Relaxed structures: amorphous In50Sn43Ga7 oxide

A learned potential made each cell by melting and quenching, and DFT then relaxed it at 0 K.

A cell of the glass, with its volume free (Ga3In19O65Sn16), relaxed in r2SCAN+rVV10:
103
Lattice="10.9139 0 0 0 10.9139 0 0 0 10.9139" pbc="T T T"
O 10.559 7.074 0.031
Sn 9.546 3.497 0.124
In 6.637 4.739 0.149
In 2.306 4.835 0.067
Sn 0.978 8.666 0.103
O 2.382 7.085 0.26
Sn 8.811 8.003 0.271
O 2.703 2.855 0.353
In 4.339 1.647 0.625
O 10.122 1.433 0.661
O 7.411 9.4 0.801
O 7.616 6.591 1.032
O 0.336 4.016 1.079
In 1.148 1.916 1.354
O 5.174 5.784 1.403
O 8.236 4.119 1.534
In 5.902 7.956 1.488
O 2.695 0.68 1.837
In 9.227 10.579 1.842
O 5.293 0.126 1.88
O 5.359 2.923 2.08
O 1.377 8.955 2.06
O 2.728 4.897 2.233
O 9.346 8.467 2.239
In 2.693 7.112 2.39
O 4.141 8.567 2.464
O 8.258 1.226 2.605
Sn 4.646 4.574 2.925
O 0.759 6.576 2.917
In 8.235 5.781 2.952
Sn 3.714 10.428 3.048
In 0.748 4.469 3.158
In 6.32 1.349 3.256
O 0.467 2.255 3.37
O 6.688 7.805 3.479
Sn 0.037 8.321 3.549
O 10.392 10.275 3.716
In 9.218 2.424 4.007
O 9.628 4.477 3.981
O 6.376 5.26 4.029
O 3.862 6.361 4.168
O 9.377 7.052 4.398
O 4.706 0.696 4.514
O 2.352 10.126 4.524
O 7.229 2.555 4.667
O 4.007 3.742 4.707
In 8.115 8.741 4.671
In 0.74 0.643 4.899
Sn 5.586 7.046 5.023
O 1.253 5.015 5.102
O 7.192 10.609 5.076
O 4.651 8.867 5.379
O 0.795 8.158 5.522
O 9.808 1.3 5.675
In 6.549 4.015 5.814
Sn 3.042 5.287 5.816
In 10.232 5.611 5.786
In 3.752 2.085 5.958
Sn 2.737 8.785 6.119
Ga 5.562 10.406 6.073
O 1.708 1.933 6.216
O 7.014 7.674 6.239
O 9.327 9.337 6.219
O 5.105 5.525 6.508
O 8.177 5.005 6.671
Sn 8.513 0.204 6.753
O 2.823 6.937 6.874
O 4.154 0.367 6.99
O 10.682 3.941 7.009
O 1.594 10.037 7.242
O 5.493 2.9 7.362
O 3.037 3.91 7.373
Sn 10.83 8.836 7.434
O 7.878 1.973 7.502
O 10.014 6.878 7.579
O 6.698 10.495 7.642
In 7.766 6.707 7.929
Sn 1.2 2.973 8.003
O 3.921 8.976 8.038
In 8.968 3.635 8.105
O 9.963 10.602 8.227
Sn 4.782 4.524 8.423
Sn 3.107 10.806 8.644
O 2.108 1.526 9.043
Sn 6.49 1.809 9.002
O 6.457 5.492 9.037
O 1.007 7.909 8.971
O 1.149 4.737 9.245
Ga 10.869 6.182 9.217
O 10.363 2.387 9.256
O 8.111 8.216 9.296
O 3.715 5.743 9.536
Sn 3.512 7.739 9.544
O 4.973 0.513 9.732
O 9.365 5.1 9.654
In 6.569 9.719 9.692
Ga 9.727 0.599 9.825
O 7.821 0.526 9.934
O 5.218 3.227 10.02
O 7.784 3.157 9.972
O 2.597 9.641 10.262
O 5.246 8.237 10.4
O 10.188 9.828 10.888

A cell of the glass, with its volume free (Ga3In19O65Sn16), relaxed in r2SCAN+rVV10:
103
Lattice="10.9317 0 0 0 10.9317 0 0 0 10.9317" pbc="T T T"
O 4.566 0.011 0.054
In 8.086 9.369 0.222
O 3.822 8.082 0.274
O 2.712 5.416 0.437
Sn 0.345 1.614 0.488
O 3.882 2.893 0.791
Ga 2.846 10.158 0.761
Sn 1.955 7.207 0.931
O 8.621 7.472 0.947
Sn 7.784 2.748 1.194
Sn 4.52 4.74 1.199
O 1.942 0.826 1.406
O 9.677 10.098 1.431
O 9.545 1.832 1.468
O 0.123 6.37 1.511
O 0.916 3.358 1.553
O 8.767 4.552 1.737
O 1.486 9.036 1.663
O 6.412 9.482 1.676
O 5.792 6.291 1.947
O 6.251 3.821 2.019
Sn 4.952 8.113 2.003
O 7.261 1.087 2.249
In 2.678 2.545 2.534
Sn 10.677 4.631 2.538
In 9.874 8.206 2.46
O 3.859 9.886 2.495
O 3.12 7.204 2.7
Sn 5.578 0.067 2.781
Ga 8.918 0.236 2.762
Sn 7.307 5.382 3.002
O 3.789 4.428 3.086
O 4.462 1.588 3.297
O 8.651 9.5 3.726
O 8.588 6.72 3.753
In 2.143 8.977 3.779
O 10.394 3.362 4.037
O 5.422 8.031 3.954
In 5.376 3.275 4.079
O 7.538 3.458 4.12
O 0.476 5.679 4.125
O 0.092 8.284 4.252
O 9.512 0.858 4.418
In 4.009 6.424 4.456
O 2.226 2.607 4.64
O 5.887 5.348 4.596
O 6.383 10.787 4.648
O 1.3 10.654 4.683
In 7.128 8.749 4.882
Sn 8.946 2.597 5.202
Sn 10.04 6.739 5.3
Ga 2.438 0.976 5.414
In 1.01 4.141 5.541
O 2.938 8.013 5.478
In 10.312 10.087 5.465
O 2.911 5.287 5.798
O 3.958 10.865 5.801
O 5.061 2.664 6.054
O 8.839 5.248 6.054
O 9.228 8.384 6.245
Sn 5.752 0.746 6.396
In 6.826 5.568 6.447
O 7.671 1.652 6.579
O 10.286 3.134 6.64
O 6.651 7.625 6.551
O 0.21 5.977 6.827
In 1.991 7.018 7.026
In 3.75 3.932 7.104
O 2.005 0.955 7.231
O 10.075 0.143 7.386
O 1.72 3.668 7.602
O 1.182 8.968 7.574
In 2.999 10.09 7.58
O 6.99 10.328 7.583
O 7.45 3.974 7.791
O 5.241 5.466 7.799
Sn 9.446 4.533 8.01
In 8 8.199 8.026
In 0.44 1.876 8.142
O 4.798 0.748 8.314
Sn 8.458 0.867 8.355
O 4.438 8.902 8.379
O 2.806 6.236 8.73
O 8.534 6.23 8.782
O 9.469 2.54 8.989
O 4.236 3.357 9.047
Sn 6.091 4.138 9.202
In 4.637 7.082 9.345
O 9.428 8.844 9.44
Sn 0.411 9.519 9.362
Sn 5.694 10.198 9.371
In 1.848 4.564 9.595
O 10.703 4.897 9.608
O 6.599 8.414 9.778
O 10.638 0.409 9.933
O 2.246 10.324 9.856
O 7.485 0.175 10.027
O 1.563 2.429 9.962
In 3.602 1.649 10.051
O 0.794 7.719 10.249
O 6.964 2.82 10.373
In 9.846 6.663 10.42
O 5.484 5.502 10.497

A cell of the glass, with its volume free (Ga2In18O62Sn16), relaxed in r2SCAN+rVV10:
98
Lattice="10.8892 0 0 0 10.8892 0 0 0 10.8892" pbc="T T T"
In 8.589 0.636 0.147
Sn 7.15 8.075 0.291
In 9.116 4.059 0.36
In 3.536 3.633 0.484
O 9.904 2.18 0.553
O 2.697 6.965 0.62
O 10.345 10.374 0.592
In 0.795 1.173 0.715
Sn 4.542 9.911 0.836
O 9.03 8.126 0.892
O 2.75 1.809 1.007
O 2.582 10.068 1.345
Sn 1.051 6.006 1.502
In 4.588 6.458 1.53
O 6.485 9.616 1.456
O 7.53 4.388 1.608
O 0.562 8.18 1.57
O 7.416 1.373 1.766
O 10.174 5.118 1.888
O 2.429 4.561 2.102
O 6.633 7.013 2.088
O 4.875 0.415 2.292
O 4.847 3.496 2.289
Ga 9.866 8.967 2.445
O 4.226 8.376 2.585
Sn 3.022 0.952 2.825
Sn 6.71 2.979 2.774
Sn 2.187 8.748 2.847
O 1.005 1.005 2.919
In 8.37 5.726 3.07
Sn 6.768 10.799 3.073
O 1.67 6.804 3.336
O 8.709 10.15 3.351
O 4.553 5.906 3.513
O 9.402 7.45 3.544
Sn 3.554 4.212 3.82
O 0.378 9.142 3.911
Sn 5.576 7.612 3.998
O 2.863 10.231 4.139
O 7.569 4.064 4.243
O 6.386 1.537 4.258
O 3.475 2.234 4.328
O 6.418 9.385 4.522
Sn 0.164 7 4.742
O 10.318 5.118 4.82
O 7.098 6.594 4.87
In 0.984 10.884 4.868
In 8.442 8.994 5.18
O 2.226 4.665 5.268
O 4.934 4.218 5.608
Ga 6.675 4.933 5.633
O 4.487 7.627 5.666
O 0.886 1.796 5.814
In 5.018 2.019 5.836
Sn 0.384 3.711 5.793
O 1.67 7.415 5.998
O 9.859 7.886 6.103
In 3.249 6.12 6.519
O 9.091 10.596 6.513
O 9.628 2.8 6.745
O 1.077 10.258 6.981
O 7.455 8.296 7.204
O 6.49 2.351 7.33
In 5.395 8.543 7.268
O 3.713 1.27 7.436
O 7.454 4.956 7.371
In 10.613 0.988 7.505
In 0.537 8.25 7.542
O 1.191 3.808 7.604
O 6.131 10.513 7.69
O 10.561 6.247 7.771
In 8.601 6.731 8.02
Sn 8.249 3.077 8.119
O 4.899 6.38 8.122
Sn 8.069 10.074 8.155
O 3.635 8.684 8.289
O 2.297 6.094 8.464
In 2.529 2.652 8.625
In 2.593 10.442 8.61
In 5.435 1.297 8.843
O 9.618 8.711 8.838
O 8.833 1.077 8.855
Sn 0.592 5.089 9.075
O 1.21 1.077 9.226
In 5.994 4.91 9.228
O 9.62 4.216 9.264
O 4.417 3.088 9.454
O 1.419 8.781 9.461
Sn 3.531 7.124 9.617
O 7.196 3.267 9.833
O 7.409 6.58 9.822
O 4.246 0.054 10.038
O 7.499 9.914 10.091
O 1.684 3.882 10.269
O 0.152 6.411 10.555
Sn 10.681 8.512 10.59
O 4.574 5.405 10.676
O 5.031 8.127 10.751

A cell of the glass, with its volume free (Ga3In19O65Sn16), relaxed in r2SCAN+rVV10:
103
Lattice="10.9739 0 0 0 10.9739 0 0 0 10.9739" pbc="T T T"
O 0.467 0.986 0.16
O 8.316 6.181 0.265
Sn 10.696 10.058 0.273
In 5.129 3.068 0.372
Sn 3.057 9.289 0.364
O 8.534 1.215 0.655
O 8.952 8.979 0.652
Sn 6.737 0.146 0.782
O 4.301 5.052 0.76
O 3.442 1.931 0.922
O 6.136 7.316 0.878
In 10.396 5.88 1.046
O 7.009 3.891 1.118
O 4.827 10.094 1.084
Sn 8.982 2.93 1.675
O 2.191 10.438 1.715
O 3.366 7.825 1.824
In 1.877 3.198 2.002
O 5.878 1.525 2.114
O 1.428 5.722 2.097
Sn 7.121 5.731 2.142
O 10.557 7.714 2.202
O 10.321 10.45 2.212
O 7.106 9.886 2.39
In 3.941 0.531 2.547
O 10.867 2.999 2.455
O 9.05 4.902 2.477
Sn 3.564 5.857 2.453
In 5.4 8.532 2.557
Sn 8.933 9.01 2.679
O 3.397 3.987 3.177
O 5.401 6.425 3.21
O 7.962 7.277 3.24
O 2.289 1.537 3.414
Sn 1.096 7.35 3.419
In 0.973 10.878 3.416
O 8.513 2.24 3.495
O 6.377 4.169 3.783
Sn 6.57 2.192 3.888
O 4.483 9.916 3.99
O 2.842 6.676 4.288
O 1.561 9.088 4.317
In 10.293 3.284 4.43
O 10.775 1.096 4.648
O 4.833 1.506 4.62
O 9.183 9.372 4.61
O 0.081 6.392 4.837
In 3.136 2.758 4.938
In 8.92 6.571 4.992
O 7.175 0.601 5.055
Ga 5.707 4.997 5.295
O 1.183 3.564 5.44
In 3.359 8.633 5.447
Sn 9.108 0.188 5.487
O 9.005 4.54 5.464
Ga 5.517 10.778 5.529
O 6.81 6.325 5.822
O 3.969 4.514 5.965
In 1.819 5.594 5.983
O 5.411 8.984 6.127
O 9.406 2.096 6.396
O 2.654 1.421 6.489
O 6.309 3.555 6.576
In 0.632 1.652 6.703
O 8.996 7.583 6.838
O 10.637 10.689 6.786
O 2.78 7.221 6.936
Sn 8.243 3.575 7.041
In 6.833 7.926 7.136
O 2.823 9.856 7.201
O 5.303 0.552 7.292
O 7.953 10.181 7.277
O 0.431 5.195 7.524
Ga 3.54 0.501 7.89
In 4.58 3.74 7.917
O 0.331 8.125 7.92
Sn 9.712 9.404 7.954
O 8.622 5.078 8.309
Sn 10.098 6.472 8.343
Sn 2.204 8.447 8.445
In 6.872 0.534 8.649
O 0.696 2.334 8.712
O 8.087 2.378 8.743
O 3.3 5.179 8.791
O 3.593 2.201 8.895
O 6.354 7.199 9.037
In 1.386 4.525 9.257
O 9.087 7.98 9.263
O 9.836 10.675 9.504
O 5.779 4.305 9.585
O 2.919 10.784 9.684
In 9.895 1.808 9.831
O 3.595 8.026 9.826
In 4.704 6.222 10.026
In 7.791 4.41 10.095
O 0.122 6.015 10.071
O 6.925 9.912 10.104
Sn 2.188 1.62 10.281
O 5.974 1.396 10.359
Sn 7.53 8 10.523
O 1.184 8.886 10.503
O 1.648 3.473 10.947
O 9.624 3.659 10.868
